Relaxed point defects in Ga2BeSiN4 (I-4)

Each is one defect in a periodic cell, named by the atoms that it adds and removes. Nearby atoms may have rearranged, and its site needn't be the most stable one. Unless it was free, the lattice is the bulk crystal's, which may come from another functional.

One interstitial Ga atom (Be10Ga21N40Si10, charge +2, atomic moments summing to 0.8 μB), loosely relaxed in r2SCAN:
81
Lattice="4.2894 0 8.4705 -8.5788 4.2894 0 -4.2894 -8.5788 0" pbc="T T T"
Si -6.483 -6.497 0.005
Si -2.093 -2.08 0.013
Ga -8.555 0.021 0.002
Si -6.435 2.147 -0.001
N -11.616 -3.208 1.031
N -7.367 -3.225 1.049
N -9.794 -1.063 1.049
N -5.543 -1.078 1.031
N -3.113 1.02 1.045
N -9.801 -5.387 1.056
N -1.169 -1.019 1.051
N -7.355 1.101 1.06
N -5.675 -5.558 1.22
N -2.905 -3.004 1.238
Ga -4.274 -4.292 1.744
Ga -4.318 -6.703 2.145
Be -6.653 -4.371 2.12
Be -10.698 -4.31 2.119
Be -1.917 -4.209 2.129
Ga -8.578 -2.145 2.12
Ga -4.264 -1.87 2.15
Be -6.456 0.02 2.122
Be -2.138 0 2.131
Ga -4.312 2.104 2.11
Ga -8.551 2.187 2.12
N -7.576 -5.247 3.212
N -3.297 -5.214 3.171
N -9.638 -3.367 3.178
N -5.285 -3.373 3.154
N -0.999 -3.336 3.227
N -7.517 -0.927 3.184
N 1.068 -0.902 3.208
N -5.355 0.907 3.204
N -3.184 -0.855 3.254
N -1.096 0.867 3.263
Ga -2.134 -6.46 4.231
Si -8.602 -4.301 4.243
Ga -6.441 -2.131 4.234
Ga -6.428 2.152 4.243
Si -4.302 -4.292 4.331
Ga -2.123 -2.135 4.259
Si -8.549 0 4.253
Si -4.278 0.034 4.27
Si 0.004 -0.021 4.28
Ga -2.167 2.143 4.265
N -3.369 -7.506 5.29
N -5.229 -5.348 5.308
N -0.932 -5.35 5.273
N -7.641 -3.248 5.253
N -3.368 -3.223 5.288
N 0.943 -3.24 5.309
N -5.183 -1.079 5.267
N -0.916 -1.061 5.318
N -3.38 1.079 5.325
N -5.223 3.239 5.304
Ga -2.201 -4.326 6.323
Be -8.576 -2.19 6.294
Be 0.013 -2.117 6.325
Ga -6.343 0.024 6.316
Be -4.303 -6.448 6.367
Ga -6.442 -4.279 6.369
Be -4.284 -2.142 6.368
Ga -2.157 -0.002 6.365
Ga 2.139 0.003 6.356
Be -4.281 2.162 6.369
N -1.146 -3.033 7.321
N -7.417 -1.282 7.293
N -1.085 -7.34 7.415
N -3.211 -5.53 7.432
N -5.362 -3.068 7.425
N -3.214 -1.226 7.432
N 1.091 -1.231 7.429
N -5.368 1.24 7.443
N -1.1 1.225 7.414
N -3.195 3.073 7.419
Ga 0.011 -4.309 7.988
Ga -8.552 -4.277 8.432
Ga -0.031 -0.008 8.428
Ga -4.309 -4.31 8.468
Si -2.164 -2.158 8.467
Si -6.41 -2.138 8.464

One interstitial Si atom (Be10Ga20N40Si11, charge +4), loosely relaxed in r2SCAN:
81
Lattice="4.2894 0 8.4705 -8.5788 4.2894 0 -4.2894 -8.5788 0" pbc="T T T"
Ga -8.595 -4.298 0.003
Ga -8.561 0.014 0.003
Si -6.433 2.145 0.004
N -11.611 -3.263 1.008
N -7.357 -3.195 1.049
N -9.804 -1.09 1.048
N -5.546 -1.025 1.008
N -9.79 -5.389 1.052
N -5.348 -5.317 1.082
N -3.219 -3.266 1.09
N -1.261 -1.117 1.071
N -7.365 1.102 1.056
N -3.02 1.115 1.067
Si -4.29 -4.291 1.987
Ga -4.246 -6.761 2.134
Be -10.689 -4.338 2.114
Be -6.663 -4.262 2.135
Be -1.918 -4.315 2.137
Ga -8.582 -2.144 2.123
Ga -4.326 -1.818 2.129
Be -6.463 0.047 2.114
Be -2.138 0.001 2.129
Ga -4.302 2.131 2.115
Ga -8.56 2.159 2.123
N -3.33 -5.18 3.129
N -5.255 -3.405 3.121
N -7.53 -5.22 3.188
N -9.636 -3.374 3.174
N -1.047 -3.363 3.195
N -7.521 -0.918 3.174
N -3.193 -0.876 3.218
N 1.055 -0.911 3.195
N -5.343 0.917 3.191
N -1.086 0.888 3.236
Si -8.59 -4.303 4.24
Ga -2.125 -2.131 4.248
Si -8.565 0.003 4.242
Ga -6.431 2.15 4.236
Ga -2.099 -6.502 4.278
Ga -6.479 -2.094 4.268
Si -4.279 0.034 4.258
Si 0.004 -0.026 4.273
Ga -2.164 2.142 4.263
Si -4.302 -4.29 4.415
N -3.37 -7.509 5.296
N -5.23 -5.357 5.329
N -0.938 -5.345 5.276
N -7.634 -3.249 5.257
N -3.357 -3.21 5.299
N 0.926 -3.235 5.297
N -5.184 -1.084 5.255
N -0.927 -1.058 5.304
N -3.375 1.07 5.311
N -5.215 3.233 5.298
Ga -2.175 -4.298 6.336
Be -8.562 -2.191 6.315
Be -0.005 -2.11 6.323
Ga -6.37 0.004 6.3
Be -4.29 -6.451 6.387
Ga -6.46 -4.289 6.392
Be -4.287 -2.13 6.377
Ga -2.149 0.008 6.367
Ga 2.151 -0.006 6.363
Be -4.286 2.15 6.362
N -7.436 -1.268 7.339
N -1.061 -7.349 7.434
N -5.359 -3.072 7.415
N -1.129 -3.026 7.36
N -3.219 -1.213 7.423
N 1.07 -1.228 7.441
N -5.409 1.203 7.449
N -1.086 1.238 7.417
N -3.211 3.049 7.421
N -3.169 -5.496 7.454
Ga 0.02 -4.286 8.034
Ga 0.013 0.058 8.436
Ga -4.302 4.23 8.443
Si -2.129 -6.445 8.456
Si -6.409 -2.164 8.454
Si -2.167 -2.125 8.456
Si 2.141 -2.134 8.454

One interstitial Si atom (Be10Ga20N40Si11, charge +3, atomic moments summing to 0.7 μB), loosely relaxed in r2SCAN:
81
Lattice="4.2894 0 8.4705 -8.5788 4.2894 0 -4.2894 -8.5788 0" pbc="T T T"
Si -6.459 -6.465 0.014
Ga -8.598 -4.299 -0.001
Si -6.449 -2.151 0.003
Si -2.13 -2.106 0.015
Si -6.433 2.149 -0.001
N -11.618 -3.237 1.017
N -9.801 -1.067 1.046
N -5.548 -1.045 1.022
N -9.797 -5.384 1.053
N -7.365 -3.216 1.056
N -1.21 -1.064 1.063
N -7.359 1.102 1.052
N -3.076 1.062 1.061
N -5.586 -5.443 1.219
N -3.055 -3.078 1.222
Si -4.248 -4.313 1.852
Ga -4.303 -6.744 2.124
Be -10.696 -4.323 2.113
Be -6.655 -4.336 2.119
Be -1.907 -4.251 2.125
Ga -8.582 -2.144 2.112
Ga -4.289 -1.828 2.138
Be -6.459 0.036 2.113
Be -2.143 -0.002 2.134
Ga -4.311 2.12 2.117
Ga -8.55 2.176 2.119
N -3.321 -5.185 3.103
N -5.227 -3.414 3.063
N -7.559 -5.229 3.204
N -9.637 -3.37 3.17
N -1.018 -3.351 3.205
N -7.52 -0.921 3.171
N -3.188 -0.857 3.249
N 1.065 -0.908 3.201
N -5.353 0.917 3.2
N -1.093 0.87 3.257
Ga -2.118 -6.486 4.243
Si -8.601 -4.303 4.241
Ga -6.462 -2.103 4.242
Ga -2.12 -2.135 4.249
Si -8.555 0.005 4.245
Ga -6.43 2.155 4.245
Si -4.293 -4.291 4.343
Si -4.281 0.042 4.267
Si 0.007 -0.029 4.278
Ga -2.17 2.145 4.26
N -7.632 -3.247 5.243
N -3.371 -7.501 5.289
N -5.224 -5.344 5.298
N -0.942 -5.35 5.259
N -3.36 -3.225 5.285
N 0.935 -3.236 5.299
N -5.181 -1.087 5.258
N -0.918 -1.067 5.316
N -3.378 1.078 5.325
N -5.223 3.243 5.308
Ga -2.177 -4.317 6.337
Be -8.571 -2.183 6.297
Be 0.01 -2.127 6.337
Ga -6.367 0.015 6.308
Be -4.293 -6.443 6.374
Ga -6.445 -4.281 6.373
Be -4.282 -2.143 6.372
Ga -2.15 0.002 6.366
Ga 2.141 0.005 6.37
Be -4.288 2.16 6.37
N -7.429 -1.282 7.299
N -1.075 -7.333 7.432
N -3.193 -5.513 7.447
N -5.365 -3.067 7.421
N -1.117 -3.057 7.373
N -3.205 -1.233 7.424
N 1.078 -1.228 7.439
N -1.091 1.237 7.41
N -3.201 3.064 7.414
N -5.396 1.218 7.456
Ga 0.028 -4.338 8.077
Ga -0.011 0.028 8.433
Ga -4.286 4.265 8.432
Si -6.417 -2.144 8.46
Ga -4.263 0.012 8.467

N in place of one Be atom (Be9Ga20N41Si10, charge +1), loosely relaxed in r2SCAN:
80
Lattice="4.2894 0 8.4705 -8.5788 4.2894 0 -4.2894 -8.5788 0" pbc="T T T"
Si -6.42 -6.406 0.036
Ga -4.294 -4.284 0.01
Si -10.738 -2.13 0.011
Si -6.42 -2.129 0
Ga -0.04 0.024 0.023
Ga -8.582 -4.221 0.058
N -9.805 -5.361 1.042
N -1.241 -1.091 1.049
N -5.497 -1.049 1.028
N -7.336 1.085 0.999
N -3.08 1.1 1.045
N -5.484 -5.372 1.092
N -11.653 -3.199 1.056
N -7.33 -3.156 1.087
N -3.076 -3.201 1.06
N -9.803 -1.079 1.052
Ga -4.282 -6.442 2.138
Be -10.732 -4.291 2.114
Be -6.425 -4.292 2.134
Be -2.146 -4.289 2.117
Ga -4.304 -2.152 2.119
Ga -8.573 -2.12 2.129
Be -6.427 0.012 2.106
Be -2.17 -0.016 2.11
Ga -8.592 2.115 2.085
Ga -4.308 2.147 2.109
N 1.044 -0.966 3.134
N -7.516 -5.219 3.189
N -3.231 -5.232 3.216
N -9.618 -3.372 3.171
N -5.35 -3.403 3.241
N -1.062 -3.381 3.178
N -7.513 -0.906 3.188
N -3.252 -0.934 3.189
N -5.356 0.925 3.178
N -1.074 0.908 3.176
Ga -2.116 -6.445 4.231
Si -8.583 -4.296 4.231
Si 0.002 -4.285 4.238
Ga -2.161 -2.167 4.22
Ga -6.443 -2.14 4.244
Si -0.012 -0.058 4.177
Si -4.321 -0.014 4.227
Ga -6.443 2.144 4.227
Ga -2.21 2.077 4.198
Si -4.25 -4.303 4.254
N -3.277 -7.657 5.135
N -0.923 -5.345 5.289
N -3.375 -3.252 5.31
N -7.663 -3.233 5.283
N 0.917 -3.225 5.284
N -5.225 -1.063 5.292
N -0.935 -1.076 5.264
N -3.402 1.044 5.282
N -5.211 3.223 5.276
N -5.262 -5.452 5.392
N -4.489 -6.372 6.298
Be 0.003 -2.144 6.349
Ga -2.179 -0.035 6.291
Be -4.318 2.142 6.349
Be -0.013 -6.422 6.365
Ga -2.116 -4.272 6.372
Ga -6.501 -4.244 6.413
Be -4.299 -2.146 6.357
Ga -6.451 0.001 6.354
Ga 2.153 -0.004 6.352
N -1.12 1.314 7.305
N -1.111 -7.335 7.425
N -5.386 -3.053 7.43
N -1.067 -3.042 7.426
N -7.504 -1.219 7.427
N -3.198 -1.218 7.415
N 1.084 -1.212 7.41
N -5.395 1.225 7.419
N -3.25 3.092 7.426
N -3.104 -5.33 7.59
Ga 0.026 0.026 8.439
Si 2.127 -2.144 8.469
Ga -4.301 -0.001 8.45
Si -2.183 2.215 8.467

N in place of one Be atom (Be9Ga20N41Si10, charge +3), loosely relaxed in r2SCAN:
80
Lattice="4.2894 0 8.4705 -8.5788 4.2894 0 -4.2894 -8.5788 0" pbc="T T T"
Ga -8.628 -4.241 0.012
Si -2.149 -2.164 0.012
Si -10.731 -2.12 0.002
Ga -4.261 -0.051 0.018
Ga -8.581 0.016 0
Ga -0.007 0.004 0.02
Si -6.438 2.233 0.009
N -5.583 -5.377 0.99
N -11.655 -3.188 1.049
N -7.366 -3.221 1.036
N -9.793 -1.08 1.047
N -5.518 -1.09 1.037
N -7.301 1.105 1.008
N -3.104 1.078 1.044
N -9.787 -5.348 1.06
N -3.088 -3.215 1.053
N -1.227 -1.086 1.054
Ga -4.319 -6.426 2.085
Be -6.457 -4.31 2.118
Be -2.129 -4.283 2.093
Be -10.739 -4.247 2.143
Ga -4.299 -2.167 2.128
Ga -8.582 -2.135 2.118
Be -6.423 0.003 2.116
Be -2.168 -0.021 2.117
Ga -4.302 2.146 2.137
Ga -8.561 2.165 2.116
N -7.522 -5.211 3.215
N -3.238 -5.234 3.173
N -9.652 -3.357 3.215
N -5.361 -3.431 3.229
N -1.038 -3.362 3.17
N -7.509 -0.928 3.173
N -3.252 -0.924 3.184
N 1.05 -0.856 3.24
N -5.362 0.935 3.189
N -1.088 0.954 3.185
Ga -2.111 -6.383 4.215
Si -4.22 -4.284 4.222
Ga -6.433 -2.142 4.241
Ga -2.142 -2.144 4.199
Si -8.556 0.005 4.221
Si -4.317 -0.004 4.232
Si -0.091 0.004 4.227
Ga -6.45 2.148 4.25
Ga -2.201 2.108 4.234
Si -8.588 -4.284 4.256
N -0.909 -5.347 5.281
N -7.638 -3.245 5.291
N -3.362 -3.228 5.281
N 0.916 -3.23 5.286
N -5.219 -1.06 5.286
N -0.94 -1.053 5.291
N -3.398 1.064 5.295
N -5.246 3.253 5.295
N -3.482 -7.376 5.428
N -5.112 -5.481 5.429
N -4.29 -6.426 6.345
Ga -2.118 -4.266 6.292
Be -0.004 -2.167 6.345
Be -4.296 -2.121 6.344
Ga -2.188 -0.02 6.304
Ga -6.459 -4.251 6.405
Be -8.563 -2.141 6.356
Ga -6.438 0.002 6.354
Ga 2.151 -0.032 6.405
Be -4.317 2.142 6.366
N -3.344 -5.611 7.273
N -0.973 1.319 7.291
N -1.097 -7.362 7.408
N -1.117 -3.089 7.412
N -5.375 -3.043 7.412
N -7.5 -1.222 7.418
N -3.191 -1.197 7.424
N 1.073 -1.243 7.419
N -5.383 1.227 7.426
N -3.207 3.08 7.414
Si -2.155 -6.513 8.468
Ga -0.008 -4.295 8.454
Si -2.155 -2.151 8.461

N in place of one Be atom (Be9Ga20N41Si10, charge -1), loosely relaxed in r2SCAN:
80
Lattice="4.2894 0 8.4705 -8.5788 4.2894 0 -4.2894 -8.5788 0" pbc="T T T"
Ga -4.316 -4.293 0.009
Si -6.434 -2.152 0.009
Ga -4.31 0.036 0.001
Si -6.46 2.105 0.028
Si -6.41 -6.398 0.093
Ga -8.589 -4.283 0.08
N -11.637 -3.228 1.048
N -3.067 -3.185 1.028
N -9.798 -1.099 1.031
N -1.231 -1.088 1.042
N -9.842 -5.392 1.081
N -5.433 -5.394 1.15
N -7.349 -3.162 1.109
N -5.518 -1.087 1.068
N -7.413 1.078 1.099
N -3.064 1.075 1.087
Ga -4.242 -6.462 2.141
Be -10.728 -4.305 2.127
Be -6.413 -4.29 2.136
Be -2.135 -4.282 2.075
Ga -0.032 -2.15 2.132
Ga -8.567 -2.122 2.131
Ga -4.297 -2.142 2.106
Be -6.451 -0.007 2.132
Be -2.17 -0.02 2.103
Ga -4.313 2.135 2.109
N -3.177 -5.188 3.105
N -1.087 0.887 3.142
N -7.542 -5.222 3.187
N -9.62 -3.363 3.181
N -5.328 -3.364 3.191
N -1.07 -3.372 3.208
N -7.524 -0.917 3.222
N -3.247 -0.934 3.197
N 1.041 -0.928 3.195
N -5.363 0.92 3.204
Ga -2.109 -6.366 4.184
Si -8.584 -4.29 4.24
Si -4.226 -4.309 4.176
Ga -6.428 -2.166 4.247
Si -4.312 -0.017 4.244
Si -0.062 -0.025 4.189
Ga -2.204 2.073 4.169
Si -0.003 -4.284 4.263
Ga -2.169 -2.16 4.261
Ga -6.447 2.15 4.253
N -3.406 -7.457 5.105
N -5.192 -5.443 5.096
N -0.906 -5.356 5.304
N -7.621 -3.279 5.301
N -3.383 -3.253 5.287
N 0.915 -3.221 5.304
N -5.225 -1.071 5.3
N -0.946 -1.054 5.281
N -3.397 1.047 5.284
N -5.257 3.273 5.299
N -3.933 -6.089 5.687
Ga -6.387 -4.39 6.359
Ga -2.214 -4.368 6.384
Be -8.571 -2.155 6.374
Be -4.294 -2.178 6.36
Be -0.018 -2.136 6.369
Ga -6.448 -0.009 6.363
Ga -2.159 0.005 6.382
Ga 2.081 0.091 6.358
Be -4.312 2.148 6.359
N -1.104 -7.333 7.445
N -5.384 -3.112 7.419
N -1.082 -3.052 7.419
N -3.227 -1.257 7.421
N -7.496 -1.234 7.432
N 1.079 -1.185 7.41
N -5.39 1.224 7.415
N -3.218 3.043 7.43
N -1.214 1.122 7.531
N -3.032 -5.309 7.745
Si -6.434 -2.168 8.462
Si 2.133 -2.127 8.45
Ga -4.288 -0.008 8.462
Ga -4.296 4.285 8.458

N in place of one Be atom (Be9Ga20N41Si10, charge -3), loosely relaxed in r2SCAN:
80
Lattice="4.2894 0 8.4705 -8.5788 4.2894 0 -4.2894 -8.5788 0" pbc="T T T"
Ga -4.324 -4.29 0.038
Si -2.143 -2.165 -0.001
Si -10.735 -2.133 0.032
Si -6.432 -2.144 0.019
Ga -8.58 -0.027 0.014
Ga -8.548 4.273 0.009
Si -6.365 -6.414 0.073
N -9.835 -5.388 1.007
N -1.214 -1.117 1.036
N -11.637 -3.207 1.08
N -7.357 -3.183 1.075
N -3.061 -3.204 1.064
N -9.819 -1.076 1.09
N -5.504 -1.089 1.066
N -7.395 1.067 1.075
N -3.041 1.068 1.064
N -5.427 -5.406 1.171
Ga -4.341 2.126 2.044
Be -10.706 -4.311 2.116
Ga -8.585 -2.163 2.13
Ga -4.295 -2.148 2.128
Be -6.45 -0.02 2.117
Be -2.129 -0.04 2.085
Ga -8.585 2.118 2.117
Ga -4.243 -6.439 2.226
Be -6.418 -4.302 2.159
Be -2.161 -4.293 2.169
N -7.615 -5.249 3.103
N 1.075 -0.985 3.148
N -1.029 0.804 3.139
N -9.631 -3.373 3.192
N -1.06 -3.365 3.202
N -5.314 -3.318 3.205
N -7.539 -0.921 3.202
N -3.232 -0.913 3.169
N -5.362 0.896 3.175
N -3.218 -5.191 3.253
Ga -2.296 1.931 4.063
Si -8.572 -4.314 4.235
Ga -6.46 -2.184 4.241
Ga -2.119 -2.105 4.234
Si -4.331 -0.054 4.228
Si 0.054 -0.039 4.232
Ga -6.419 2.136 4.239
Ga -2.168 -6.434 4.301
Si -0.012 -4.293 4.253
Si -4.309 -4.312 4.38
N -5.722 -5.29 4.797
N -3.244 -7.666 5.182
N -0.922 -5.333 5.312
N -7.689 -3.228 5.306
N 0.926 -3.234 5.293
N -3.303 -3.097 5.281
N -5.258 -1.079 5.287
N -0.891 -1.065 5.288
N -3.422 0.967 5.284
N -5.185 3.194 5.297
N -4.596 -5.194 5.878
Ga -6.369 -4.353 6.347
Be -4.277 2.118 6.344
Be -0.009 -6.441 6.371
Ga -2.19 -4.275 6.359
Be -4.282 -2.14 6.366
Be 0.007 -2.137 6.372
Ga -6.452 -0.021 6.366
Ga -2.12 -0.008 6.359
Ga 2.154 0.013 6.364
N -1.06 -3.033 7.442
N -3.213 -1.236 7.437
N 1.108 -1.232 7.431
N -5.381 1.196 7.424
N -3.209 3.038 7.417
N -1.058 -7.371 7.463
N -5.398 -3.008 7.455
N -7.513 -1.213 7.455
N -1.19 1.094 7.522
N -2.95 -5.35 7.656
Ga -4.29 -4.323 8.4
Ga 0.006 0.016 8.448
Si -2.158 2.092 8.454

N in place of one Be atom (Be9Ga20N41Si10, charge +2, atomic moments summing to 0.8 μB), loosely relaxed in r2SCAN:
80
Lattice="4.2894 0 8.4705 -8.5788 4.2894 0 -4.2894 -8.5788 0" pbc="T T T"
Si -6.458 -2.166 0
Si -10.732 -2.134 -0.001
Si -2.152 -2.145 0.004
Ga -4.319 -0.051 0.035
Ga -8.592 0.01 0.021
Ga -0.003 -0.003 0.009
Si -6.48 2.138 0.058
N -5.578 -5.377 0.976
N -7.377 -3.26 1.024
N -11.659 -3.193 1.047
N -3.083 -3.202 1.046
N -3.102 1.089 1.024
N -9.809 -5.374 1.063
N -9.802 -1.094 1.053
N -5.547 -1.129 1.078
N -1.237 -1.071 1.054
N -7.396 1.1 1.108
Ga -4.317 -6.419 2.077
Be -10.731 -4.263 2.132
Be -6.454 -4.318 2.11
Be -2.131 -4.276 2.091
Ga -8.568 -2.152 2.1
Ga -4.3 -2.162 2.129
Be -6.45 -0.008 2.137
Be -2.171 0.002 2.103
Ga -4.298 2.144 2.129
Ga -0.021 -2.106 2.15
N -3.223 -5.214 3.146
N -7.509 -5.223 3.219
N -9.627 -3.369 3.194
N -5.356 -3.42 3.214
N -1.06 -3.354 3.195
N -7.52 -0.941 3.186
N -3.249 -0.908 3.178
N 1.048 -0.845 3.244
N -5.362 0.934 3.191
N -1.082 0.963 3.18
Ga -2.075 -6.374 4.168
Si -4.207 -4.261 4.197
Ga -6.43 -2.15 4.246
Ga -2.137 -2.106 4.216
Si -8.557 0.012 4.222
Si -4.31 0.005 4.235
Si -0.068 0.044 4.236
Ga -6.446 2.158 4.242
Si -8.575 -4.291 4.252
Ga -2.173 2.112 4.253
N -3.405 -7.317 5.344
N -0.896 -5.344 5.274
N -7.623 -3.264 5.297
N -3.35 -3.207 5.268
N 0.919 -3.218 5.282
N -5.218 -1.057 5.286
N -0.93 -1.012 5.3
N -3.388 1.063 5.299
N -5.242 3.257 5.294
N -5.031 -5.436 5.366
N -4.137 -6.309 6.178
Ga -2.093 -4.238 6.283
Be 0.002 -2.135 6.348
Ga -6.441 -4.306 6.405
Be -8.556 -2.145 6.352
Be -4.303 -2.135 6.355
Ga -6.435 0.009 6.353
Ga -2.204 -0.022 6.372
Ga 2.144 -0.006 6.388
Be -4.31 2.141 6.372
N -3.291 -5.573 7.199
N -1.086 -7.36 7.4
N -5.389 -3.068 7.411
N -1.101 -3.066 7.41
N -7.495 -1.22 7.415
N -3.237 -1.242 7.44
N 1.072 -1.217 7.42
N -5.384 1.229 7.429
N -3.207 3.054 7.433
N -1.228 1.082 7.567
Si -2.162 -6.5 8.433
Ga -0.004 -4.286 8.45
Ga -4.35 -4.293 8.457

N in place of one Be atom (Be9Ga20N41Si10, charge -2, atomic moments summing to 0.7 μB), loosely relaxed in r2SCAN:
80
Lattice="4.2894 0 8.4705 -8.5788 4.2894 0 -4.2894 -8.5788 0" pbc="T T T"
Ga -4.321 -4.294 0.028
Si -10.732 -2.154 0.008
Si -6.436 -2.15 0.008
Si -2.147 -2.158 0.001
Ga -8.58 -0.025 0.001
Ga -8.57 4.263 0.028
Si -6.351 -6.428 0.087
N -9.827 -5.397 1.022
N -11.634 -3.221 1.066
N -7.363 -3.192 1.06
N -3.06 -3.209 1.056
N -9.816 -1.095 1.059
N -5.512 -1.088 1.058
N -1.227 -1.111 1.056
N -7.402 1.066 1.075
N -3.037 1.068 1.081
N -5.416 -5.409 1.172
Be -10.713 -4.318 2.109
Be -6.413 -4.295 2.131
Be -2.15 -4.301 2.136
Ga -8.583 -2.166 2.115
Ga -0.017 -2.175 2.125
Ga -4.29 -2.136 2.105
Be -6.45 -0.015 2.112
Be -2.141 -0.025 2.115
Ga -4.316 2.135 2.069
Ga -4.231 -6.459 2.197
N -7.57 -5.224 3.144
N -3.205 -5.211 3.222
N -9.64 -3.377 3.172
N -1.073 -3.376 3.203
N -5.315 -3.329 3.177
N 1.056 -0.972 3.151
N -7.54 -0.923 3.192
N -3.235 -0.915 3.179
N -5.355 0.909 3.179
N -1.041 0.865 3.186
Ga -2.25 2.035 4.128
Si -8.599 -4.3 4.224
Si -0.014 -4.298 4.249
Ga -6.449 -2.167 4.223
Ga -2.142 -2.123 4.24
Si -4.317 -0.03 4.231
Si 0.04 -0.034 4.243
Ga -6.431 2.141 4.236
Ga -2.156 -6.448 4.29
Si -4.266 -4.299 4.274
N -5.581 -5.21 4.992
N -3.259 -7.65 5.192
N -0.929 -5.338 5.304
N -7.713 -3.207 5.276
N -3.358 -3.152 5.28
N 0.921 -3.235 5.287
N -5.247 -1.069 5.284
N -0.91 -1.075 5.285
N -3.395 1.007 5.281
N -5.195 3.206 5.292
N -4.465 -5.351 5.922
Be -4.293 2.12 6.349
Be -0.025 -6.427 6.371
Ga -6.526 -4.284 6.374
Ga -2.184 -4.295 6.365
Be -4.3 -2.145 6.353
Be 0.002 -2.142 6.369
Ga -6.455 -0.014 6.36
Ga -2.128 -0.014 6.364
Ga 2.146 0.018 6.37
N -5.41 -3.069 7.41
N -1.065 -3.038 7.43
N -3.226 -1.251 7.422
N -7.509 -1.224 7.441
N 1.103 -1.228 7.432
N -5.385 1.202 7.421
N -3.226 3.034 7.431
N -1.052 -7.378 7.466
N -1.194 1.101 7.517
N -2.925 -5.365 7.671
Ga -4.287 -4.356 8.399
Ga 0.006 0.025 8.451
Si -2.158 2.091 8.465

N in place of one Ga atom (Be10Ga19N41Si10, charge +2), loosely relaxed in r2SCAN:
80
Lattice="4.2894 0 8.4705 -8.5788 4.2894 0 -4.2894 -8.5788 0" pbc="T T T"
Ga -8.583 -4.292 0.041
Ga -4.264 -4.303 0.033
Si -6.423 -2.166 0.002
Si -10.773 -2.07 0.039
Si -6.456 2.157 0.021
Si -6.399 -6.511 0.054
Ga -0.047 0.012 0.056
N -3.069 -3.201 1.049
N -5.517 -1.094 1.047
N -9.847 -5.34 1.074
N -7.318 -3.242 1.066
N -9.788 -1.082 1.055
N -1.246 -1.101 1.057
N -7.37 1.079 1.053
N -3.093 1.075 1.069
N -3.314 -7.281 1.262
N -5.28 -5.583 1.263
Be -2.142 -4.294 2.032
Be -2.184 -0.022 2.03
N -4.295 -6.434 2.125
Ga -8.557 -2.158 2.117
Ga -0.027 -2.179 2.117
Ga -4.284 -2.124 2.114
Be -6.441 -0.007 2.118
Ga -4.319 2.154 2.128
Be -10.729 -4.31 2.206
Be -6.434 -4.276 2.208
N -3.441 -5.446 2.981
N -0.848 1.173 2.987
N -7.529 -5.202 3.182
N -9.635 -3.38 3.176
N -5.35 -3.354 3.184
N -1.112 -3.412 3.175
N -7.528 -0.927 3.183
N -3.203 -0.891 3.176
N 1.05 -0.942 3.175
N -5.353 0.918 3.189
Ga -2.165 -6.475 4.188
Ga -6.418 -6.39 4.206
Si -8.583 -4.289 4.246
Si -4.365 -4.334 4.209
Si -0.027 -4.312 4.221
Ga -2.156 -2.151 4.219
Ga -6.44 -2.131 4.245
Si -4.278 0.014 4.231
Si 0.068 0.045 4.196
Ga -6.443 2.125 4.242
N -0.973 -5.376 5.244
N -3.365 -3.315 5.226
N -0.94 -0.985 5.198
N -3.359 -7.504 5.293
N -5.226 -5.351 5.319
N -7.659 -3.229 5.287
N 0.891 -3.244 5.27
N -5.196 -1.059 5.286
N -3.33 1.082 5.254
N -5.222 3.23 5.282
Be -0.018 -6.449 6.341
Be 0.015 -2.158 6.343
Ga -6.441 0.002 6.336
Ga -2.141 0.015 6.345
Be -4.288 -6.446 6.384
Ga -6.463 -4.278 6.383
Ga -2.146 -4.324 6.357
Be -4.308 -2.145 6.358
Ga 2.144 -0.008 6.355
Be -4.294 2.165 6.354
N -1.083 -7.371 7.432
N -1.083 -3.109 7.433
N -3.19 -1.252 7.404
N -7.518 -1.213 7.413
N 1.073 -1.223 7.411
N -5.378 1.218 7.407
N -1.1 1.242 7.437
N -3.138 -5.507 7.524
N -5.45 -3.077 7.513
N -3.229 3.108 7.473
Ga -4.275 -0.007 8.448
Si 2.137 -2.152 8.45
Ga -0.025 -0.005 8.464
